Relaxed structures from a DFT study of an N vacancy near the interface of pseudomorphic Al0.25Ga0.75N on GaN(0001)

They can include metastable forms and reference structures, such as a clean host or a free molecule. Learned potentials proposed many of the starting structures, and made any amorphous part.

A periodic cell (Al40Ga280N319, net moment 1 μB), relaxed in HSE06:
639
Lattice="12.7344 11.0283 0 -12.7344 11.0283 0 0 0 25.7721" pbc="T T T"
N 0.003 1.843 0.711
N -4.773 4.596 0.716
N -1.587 4.596 0.711
N 1.595 4.598 0.708
N 4.785 4.597 0.704
N -6.365 7.353 0.67
N -3.18 7.354 0.715
N -0.001 7.355 0.664
N 3.189 7.36 0.704
N 6.372 7.356 0.664
N -11.139 10.112 0.715
N -7.959 10.109 0.714
N -4.771 10.108 0.714
N -1.593 10.11 0.712
N 1.595 10.111 0.71
N 4.777 10.112 0.71
N 7.964 10.112 0.712
N 11.144 10.113 0.716
N -9.549 12.864 0.664
N -6.365 12.869 0.711
N -3.182 12.867 0.667
N 0.001 12.87 0.712
N 3.185 12.869 0.668
N 6.37 12.872 0.713
N 9.555 12.87 0.672
N -4.773 15.625 0.71
N -1.587 15.625 0.712
N 1.592 15.625 0.713
N 4.779 15.625 0.714
N -3.18 18.386 0.712
N 0.002 18.384 0.67
N 3.185 18.386 0.715
Ga -3.178 3.674 1.341
Ga 0.004 3.679 1.343
Ga 3.193 3.67 1.322
Ga -4.777 6.438 1.339
Ga -1.584 6.436 1.339
Ga 1.591 6.445 1.322
Ga 4.785 6.439 1.328
Ga -6.365 9.186 1.338
Ga 0.001 9.187 1.334
Ga 3.187 9.195 1.344
Ga 6.37 9.188 1.333
Ga 9.554 9.194 1.349
Ga -11.137 11.954 1.339
Ga -7.961 11.951 1.335
Ga -4.768 11.95 1.336
Ga -1.595 11.951 1.336
Ga 1.598 11.952 1.335
Ga 4.773 11.954 1.335
Ga 7.966 11.953 1.336
Ga 11.143 11.955 1.341
Ga -6.362 14.705 1.345
Ga -3.18 14.7 1.335
Ga 0.002 14.706 1.349
Ga 3.185 14.701 1.337
Ga -4.777 17.467 1.334
Ga -1.585 17.467 1.336
Ga 1.589 17.467 1.338
Ga 4.782 17.467 1.338
Ga 0.003 20.217 1.339
Ga -9.55 9.194 1.352
Ga -3.181 9.19 1.351
Ga 6.37 14.707 1.351
N -3.172 3.68 3.302
N 0.013 3.685 3.295
N 3.202 3.671 3.274
N -4.772 6.436 3.298
N -1.584 6.429 3.299
N 4.784 6.438 3.285
N 1.597 6.452 3.274
N -9.552 9.197 3.306
N -6.365 9.189 3.296
N -3.18 9.186 3.305
N 0.002 9.191 3.292
N 3.188 9.198 3.296
N 6.371 9.193 3.291
N 9.555 9.196 3.302
N -7.957 11.949 3.293
N -4.77 11.946 3.294
N -1.592 11.949 3.293
N -11.143 11.957 3.299
N 1.595 11.951 3.293
N 4.776 11.954 3.292
N 7.964 11.953 3.293
N 11.15 11.959 3.302
N -6.358 14.704 3.296
N -3.178 14.703 3.292
N 0.003 14.706 3.302
N 3.186 14.706 3.294
N 6.372 14.709 3.304
N -4.772 17.465 3.291
N -1.586 17.466 3.294
N 1.592 17.466 3.296
N 4.778 17.467 3.296
N 0.004 20.222 3.297
Ga 0.006 1.857 3.944
Ga -4.768 4.598 3.934
Ga -1.574 4.592 3.944
Ga 1.617 4.61 3.887
Ga 4.786 4.599 3.92
Ga -3.176 7.347 3.939
Ga -6.364 7.353 3.936
Ga 0.003 7.354 3.93
Ga 3.192 7.359 3.92
Ga 6.373 7.356 3.929
Ga -11.143 10.12 3.939
Ga -7.956 10.111 3.932
Ga -4.773 10.107 3.933
Ga -1.589 10.11 3.931
Ga 1.593 10.112 3.928
Ga 4.78 10.115 3.928
Ga 7.961 10.114 3.93
Ga 11.148 10.117 3.933
Ga -9.547 12.869 3.93
Ga -6.363 12.866 3.929
Ga -3.181 12.867 3.933
Ga 0.001 12.867 3.93
Ga 3.185 12.869 3.933
Ga 6.37 12.87 3.931
Ga 9.553 12.87 3.936
Ga -4.768 15.626 3.928
Ga -1.589 15.627 3.93
Ga 1.595 15.627 3.931
Ga 4.777 15.627 3.932
Ga -3.18 18.384 3.93
Ga 0.002 18.386 3.935
Ga 3.184 18.385 3.934
N 1.659 4.634 5.823
N 0.003 1.881 5.917
N -4.765 4.594 5.889
N -1.555 4.577 5.916
N 4.798 4.6 5.875
N -3.169 7.338 5.899
N -6.363 7.351 5.892
N 0.001 7.35 5.886
N 3.2 7.367 5.875
N 6.375 7.357 5.884
N -11.147 10.131 5.899
N -7.958 10.111 5.889
N -4.771 10.103 5.89
N -1.591 10.107 5.888
N 1.591 10.11 5.886
N 4.78 10.117 5.885
N 7.96 10.113 5.886
N 11.146 10.122 5.889
N -9.551 12.868 5.886
N -6.364 12.864 5.887
N -3.183 12.865 5.889
N -0.001 12.867 5.887
N 3.182 12.869 5.889
N 6.367 12.87 5.887
N 9.549 12.867 5.889
N -4.766 15.626 5.885
N -1.589 15.627 5.887
N 1.593 15.628 5.888
N 4.777 15.628 5.889
N -3.179 18.386 5.887
N 0.001 18.389 5.891
N 3.182 18.389 5.891
Ga -3.172 3.673 6.528
Ga 3.21 3.682 6.5
Ga -4.771 6.43 6.528
Ga -1.577 6.413 6.543
Ga 4.783 6.437 6.514
Ga 1.61 6.452 6.5
Ga -9.556 9.202 6.527
Ga -6.367 9.19 6.525
Ga -3.178 9.18 6.527
Ga 0.001 9.188 6.522
Ga 3.189 9.198 6.52
Ga 6.369 9.194 6.521
Ga 9.553 9.197 6.524
Ga -7.959 11.949 6.523
Ga -4.774 11.942 6.523
Ga -1.591 11.944 6.523
Ga 1.59 11.947 6.523
Ga 7.957 11.949 6.525
Ga -11.153 11.972 6.543
Ga 4.776 11.952 6.523
Ga 11.144 11.962 6.528
Ga -6.356 14.704 6.52
Ga -3.179 14.704 6.523
Ga 0.001 14.706 6.523
Ga 3.184 14.708 6.524
Ga 6.37 14.708 6.525
Ga -4.77 17.464 6.521
Ga -1.59 17.465 6.524
Ga 1.592 17.466 6.525
Ga 4.774 17.466 6.526
Ga -0.001 20.228 6.527
Ga 0.1 3.735 6.556
N -3.214 3.658 8.477
N 3.197 3.674 8.456
N -1.57 6.341 8.502
N -4.778 6.428 8.483
N 1.597 6.444 8.456
N 4.777 6.432 8.47
N -9.572 9.214 8.486
N -6.374 9.19 8.481
N -3.177 9.16 8.486
N -0.007 9.173 8.478
N 3.181 9.189 8.478
N 6.361 9.188 8.477
N 9.543 9.186 8.482
N -7.975 11.949 8.479
N -4.779 11.937 8.479
N -1.596 11.939 8.479
N 1.585 11.941 8.479
N 4.767 11.946 8.479
N 7.939 11.94 8.48
N 11.11 11.934 8.477
N -11.211 12.015 8.502
N -6.366 14.7 8.478
N -3.184 14.7 8.479
N -0.003 14.702 8.482
N 3.176 14.704 8.479
N 6.355 14.705 8.483
N -4.777 17.458 8.477
N -1.593 17.462 8.48
N 1.588 17.465 8.48
N 4.767 17.469 8.482
N -0.007 20.225 8.483
Ga 1.555 4.573 8.989
Ga -4.787 4.594 9.121
Ga 4.776 4.598 9.11
Ga -3.168 7.31 9.121
Ga -0.005 7.329 9.111
Ga 3.188 7.348 9.111
Ga -6.369 7.352 9.116
Ga 6.366 7.35 9.11
Ga -11.171 10.146 9.121
Ga -7.965 10.114 9.117
Ga -4.774 10.095 9.115
Ga -1.593 10.099 9.117
Ga 1.584 10.101 9.113
Ga 4.772 10.109 9.115
Ga 7.949 10.105 9.117
Ga 11.134 10.104 9.12
Ga -9.572 12.874 9.111
Ga -6.374 12.86 9.113
Ga -3.188 12.861 9.113
Ga -0.005 12.861 9.115
Ga 3.175 12.864 9.113
Ga 6.355 12.865 9.118
Ga 9.527 12.855 9.119
Ga -4.775 15.62 9.115
Ga -1.595 15.623 9.116
Ga 1.588 15.626 9.116
Ga 4.764 15.628 9.117
Ga -3.187 18.376 9.116
Ga -0.003 18.385 9.115
Ga 3.174 18.393 9.116
Ga -0.11 1.924 9.163
Ga -1.575 4.458 9.163
N 1.558 4.576 10.992
N -0.013 1.822 11.116
N -4.784 4.592 11.078
N -1.613 4.593 11.116
N 4.762 4.593 11.066
N -6.372 7.35 11.07
N -3.188 7.343 11.075
N -0.009 7.347 11.063
N 3.176 7.34 11.066
N 6.361 7.348 11.065
N -11.153 10.112 11.075
N -7.962 10.11 11.074
N -4.781 10.106 11.072
N -1.594 10.106 11.073
N 1.583 10.106 11.07
N 4.77 10.106 11.072
N 7.948 10.106 11.075
N 11.135 10.107 11.078
N -9.559 12.862 11.063
N -6.373 12.86 11.07
N -3.189 12.863 11.067
N -0.006 12.861 11.072
N 3.176 12.864 11.068
N 6.356 12.861 11.075
N 9.537 12.86 11.075
N -4.78 15.621 11.072
N -1.6 15.623 11.073
N 1.587 15.625 11.073
N 4.764 15.625 11.074
N -3.19 18.374 11.073
N -0.006 18.381 11.069
N 3.177 18.38 11.073
Ga -3.203 3.664 11.728
Ga -0.013 3.669 11.708
Ga 3.16 3.674 11.68
Ga -4.783 6.43 11.714
Ga -1.597 6.433 11.718
Ga 1.578 6.414 11.681
Ga 4.771 6.43 11.707
Ga -9.558 9.191 11.699
Ga -6.373 9.186 11.711
Ga -3.188 9.185 11.698
Ga -0.004 9.182 11.709
Ga 3.175 9.182 11.696
Ga 6.359 9.183 11.711
Ga 9.542 9.185 11.702
Ga -11.145 11.944 11.718
Ga -7.968 11.949 11.709
Ga -4.779 11.945 11.708
Ga -1.599 11.944 11.71
Ga 1.587 11.944 11.71
Ga 4.764 11.944 11.712
Ga 7.947 11.942 11.716
Ga 11.121 11.939 11.728
Ga -6.376 14.701 11.696
Ga -3.19 14.699 11.71
Ga -0.006 14.702 11.699
Ga 3.176 14.7 11.711
Ga 6.356 14.702 11.702
Ga -4.784 17.458 11.71
Ga -1.595 17.46 11.712
Ga 1.584 17.463 11.712
Ga 4.771 17.463 11.711
Ga -0.007 20.216 11.714
N -9.557 9.189 13.648
N -3.189 9.187 13.647
N 3.177 9.185 13.644
N -6.374 14.702 13.644
N -0.006 14.702 13.648
N -3.195 3.636 13.685
N 3.171 3.642 13.65
N -0.004 3.675 13.655
N -4.811 6.448 13.675
N 1.555 6.44 13.65
N 4.8 6.447 13.667
N -1.568 6.45 13.678
N -6.373 9.154 13.672
N -0.004 9.151 13.669
N 6.36 9.151 13.671
N 9.544 9.187 13.651
N -11.116 11.961 13.678
N -7.995 11.965 13.669
N -4.751 11.962 13.67
N -1.627 11.961 13.671
N 1.616 11.961 13.671
N 4.738 11.961 13.672
N 7.98 11.96 13.676
N 11.101 11.96 13.685
N -3.189 14.667 13.671
N 3.177 14.667 13.672
N 6.359 14.702 13.651
N -4.811 17.476 13.671
N -1.567 17.477 13.673
N 1.556 17.477 13.672
N 4.8 17.478 13.672
N -0.006 20.182 13.675
Ga -0.006 1.836 14.29
Ga -4.786 4.593 14.294
Ga -1.597 4.592 14.29
Ga 1.585 4.592 14.288
Ga 4.767 4.59 14.278
Al -0.002 7.347 14.269
Ga 3.175 7.347 14.278
Al 6.361 7.348 14.273
Al -6.373 7.351 14.276
Ga -3.189 7.353 14.291
Ga -11.146 10.106 14.292
Ga -7.966 10.108 14.287
Ga -4.779 10.106 14.287
Ga -1.598 10.104 14.287
Ga 1.588 10.105 14.286
Ga 4.767 10.104 14.287
Ga 7.953 10.104 14.291
Ga 11.134 10.103 14.294
Al -9.557 12.868 14.269
Ga -6.372 12.866 14.286
Al -3.189 12.863 14.273
Ga -0.005 12.865 14.288
Al 3.177 12.864 14.274
Ga 6.358 12.865 14.291
Al 9.54 12.861 14.285
Ga -4.784 15.619 14.286
Ga -1.596 15.62 14.288
Ga 1.584 15.621 14.289
Ga 4.77 15.621 14.29
Ga -3.19 18.379 14.289
Al -0.005 18.378 14.276
Ga 3.178 18.381 14.289
N -0.005 1.871 16.247
N -4.812 4.577 16.25
N -1.567 4.576 16.247
N 1.558 4.576 16.244
N 4.8 4.575 16.238
N -0.002 7.349 16.166
N 6.362 7.349 16.168
N -6.372 7.351 16.171
N -3.188 7.386 16.247
N 3.178 7.384 16.238
N -11.116 10.09 16.248
N -7.994 10.091 16.244
N -4.749 10.09 16.244
N -1.626 10.089 16.244
N 1.618 10.09 16.243
N 4.74 10.089 16.244
N 7.984 10.089 16.247
N 11.108 10.089 16.25
N -9.554 12.868 16.166
N -6.371 12.9 16.243
N -3.188 12.864 16.169
N -0.004 12.9 16.244
N 3.179 12.865 16.17
N 6.361 12.9 16.247
N 9.544 12.864 16.178
N -4.81 15.604 16.243
N -1.566 15.604 16.245
N 1.557 15.605 16.245
N 4.801 15.605 16.247
N -3.188 18.413 16.246
N -0.004 18.379 16.171
N 3.179 18.414 16.246
Al -0.004 3.675 16.844
Ga 3.18 3.667 16.848
Ga -1.588 6.436 16.847
Ga 1.581 6.436 16.848
Ga 4.777 6.434 16.843
Al -9.554 9.189 16.845
Ga -6.371 9.181 16.848
Al -3.187 9.189 16.845
Ga -0.004 9.179 16.846
Al 3.179 9.187 16.841
Ga 6.362 9.179 16.848
Al 9.546 9.188 16.847
Ga -1.603 11.949 16.847
Ga 1.595 11.949 16.848
Ga 4.763 11.949 16.849
Ga -11.139 11.951 16.847
Ga -7.971 11.951 16.846
Ga -4.772 11.95 16.847
Al -6.372 14.703 16.841
Ga -3.188 14.694 16.847
Al -0.004 14.703 16.844
Ga 3.179 14.695 16.849
Al 6.362 14.703 16.847
Ga -4.787 17.463 16.847
Ga -1.589 17.464 16.849
Ga 1.581 17.464 16.849
Ga 4.778 17.465 16.85
Ga -3.189 3.667 16.851
Ga -4.787 6.437 16.851
Ga 7.96 11.949 16.852
Ga 11.131 11.949 16.851
Ga -0.004 20.208 16.851
N -0.003 3.676 18.737
N -9.553 9.19 18.738
N -3.186 9.19 18.737
N 3.181 9.189 18.734
N 9.548 9.189 18.739
N -6.37 14.704 18.734
N -0.003 14.704 18.737
N 6.364 14.704 18.739
N -3.187 3.638 18.808
N 3.181 3.638 18.805
N -4.811 6.452 18.808
N -1.562 6.452 18.805
N 1.557 6.451 18.805
N 4.805 6.451 18.802
N -6.37 9.152 18.806
N -0.003 9.152 18.804
N 6.364 9.152 18.805
N -11.112 11.966 18.805
N -7.994 11.966 18.804
N -4.746 11.965 18.805
N -1.627 11.965 18.805
N 1.621 11.965 18.805
N 4.74 11.965 18.806
N 7.988 11.965 18.809
N 11.107 11.965 18.808
N -3.186 14.666 18.805
N 3.181 14.666 18.807
N -4.81 17.479 18.805
N -1.562 17.479 18.806
N 1.557 17.48 18.807
N 4.805 17.48 18.807
N -0.003 20.18 18.808
Ga -0.002 1.845 19.41
Ga -4.785 4.591 19.412
Ga -1.588 4.591 19.41
Ga 1.583 4.591 19.409
Ga 4.78 4.591 19.408
Al -6.37 7.352 19.41
Ga -3.186 7.36 19.41
Al -0.002 7.352 19.408
Ga 3.181 7.359 19.408
Al 6.364 7.351 19.406
Ga -11.138 10.105 19.41
Ga -7.968 10.105 19.41
Ga -4.771 10.105 19.41
Ga -1.601 10.105 19.409
Ga 1.596 10.104 19.408
Ga 4.765 10.104 19.409
Ga 7.963 10.104 19.411
Ga 11.133 10.104 19.411
Al -9.553 12.866 19.408
Ga -6.37 12.874 19.408
Al -3.186 12.866 19.408
Ga -0.003 12.873 19.409
Al 3.181 12.866 19.409
Ga 6.364 12.873 19.412
Al 9.548 12.866 19.41
Ga -4.785 15.618 19.408
Ga -1.588 15.619 19.41
Ga 1.582 15.619 19.41
Ga 4.779 15.619 19.412
Ga -3.186 18.387 19.41
Al -0.002 18.38 19.41
Ga 3.181 18.388 19.411
N -6.368 7.352 21.3
N -0.001 7.353 21.298
N 6.367 7.353 21.296
N -9.551 12.866 21.298
N -3.185 12.866 21.298
N 3.182 12.867 21.299
N 9.55 12.867 21.3
N -0.001 18.381 21.3
N -0.001 1.876 21.368
N -4.809 4.577 21.37
N -1.56 4.577 21.368
N 1.559 4.577 21.367
N 4.807 4.577 21.366
N -3.185 7.39 21.368
N 3.183 7.39 21.366
N -11.111 10.091 21.369
N -7.992 10.091 21.368
N -4.744 10.091 21.368
N -1.625 10.091 21.367
N 1.623 10.091 21.366
N 4.742 10.091 21.367
N 7.99 10.091 21.369
N 11.11 10.091 21.37
N -6.368 12.903 21.366
N -0.001 12.904 21.368
N 6.366 12.904 21.37
N -4.808 15.605 21.366
N -1.56 15.605 21.368
N 1.558 15.605 21.369
N 4.806 15.605 21.37
N -3.184 18.418 21.368
N 3.182 18.418 21.37
Ga -3.185 3.668 21.973
Al -0.001 3.677 21.972
Ga 3.183 3.667 21.969
Ga -4.784 6.438 21.973
Ga -1.586 6.438 21.971
Ga 1.583 6.438 21.969
Ga 4.783 6.438 21.968
Al -9.552 9.191 21.974
Ga -6.368 9.182 21.973
Al -3.184 9.19 21.973
Ga -0.001 9.182 21.97
Al 3.183 9.191 21.97
Ga 6.366 9.182 21.97
Al 9.55 9.191 21.974
Ga -11.136 11.952 21.971
Ga -7.967 11.952 21.971
Ga -4.769 11.952 21.971
Ga -1.6 11.952 21.971
Ga 1.598 11.952 21.971
Ga 4.767 11.952 21.971
Ga 7.966 11.952 21.973
Ga 11.134 11.952 21.972
Al -6.367 14.704 21.97
Ga -3.184 14.696 21.971
Al -0.001 14.705 21.973
Ga 3.183 14.696 21.973
Al 6.366 14.705 21.974
Ga -4.783 17.466 21.97
Ga -1.585 17.466 21.972
Ga 1.583 17.466 21.973
Ga 4.782 17.466 21.973
Ga -0.001 20.21 21.973
N -3.183 3.638 23.93
N 3.185 3.637 23.926
N 0.001 3.678 23.866
N -4.809 6.454 23.931
N -1.558 6.454 23.927
N 1.558 6.455 23.926
N 4.812 6.455 23.924
N -9.551 9.192 23.868
N -6.367 9.151 23.93
N -3.183 9.191 23.867
N 0 9.153 23.927
N 3.184 9.193 23.863
N 6.368 9.153 23.927
N 9.552 9.192 23.867
N -11.108 11.968 23.928
N -7.992 11.967 23.928
N -4.74 11.967 23.928
N -1.626 11.968 23.928
N 1.626 11.969 23.928
N 4.742 11.969 23.928
N 7.995 11.969 23.93
N 11.109 11.969 23.93
N -6.365 14.704 23.863
N -3.182 14.665 23.928
N 0.001 14.706 23.866
N 3.184 14.667 23.93
N 6.368 14.707 23.868
N -4.808 17.483 23.927
N -1.556 17.483 23.929
N 1.558 17.483 23.93
N 4.81 17.483 23.931
N 0.001 20.181 23.93
Ga 0.001 1.844 24.53
Ga -4.778 4.594 24.534
Ga -1.587 4.594 24.53
Ga 1.589 4.594 24.527
Ga 4.783 4.594 24.525
Al -6.366 7.353 24.542
Ga -3.182 7.358 24.532
Al -0.001 7.354 24.537
Ga 3.186 7.36 24.525
Al 6.369 7.354 24.537
Ga -11.138 10.109 24.533
Ga -7.963 10.107 24.532
Ga -4.77 10.107 24.532
Ga -1.596 10.108 24.531
Ga 1.596 10.108 24.529
Ga 4.772 10.109 24.529
Ga 7.965 10.109 24.531
Ga 11.139 10.109 24.533
Al -9.55 12.866 24.537
Ga -6.366 12.872 24.529
Al -3.183 12.867 24.54
Ga 0 12.873 24.53
Al 3.184 12.868 24.54
Ga 6.368 12.873 24.531
Al 9.552 12.868 24.543
Ga -4.778 15.622 24.529
Ga -1.586 15.622 24.531
Ga 1.588 15.622 24.532
Ga 4.78 15.623 24.532
Ga -3.182 18.387 24.531
Al 0.001 18.383 24.542
Ga 3.184 18.387 24.533
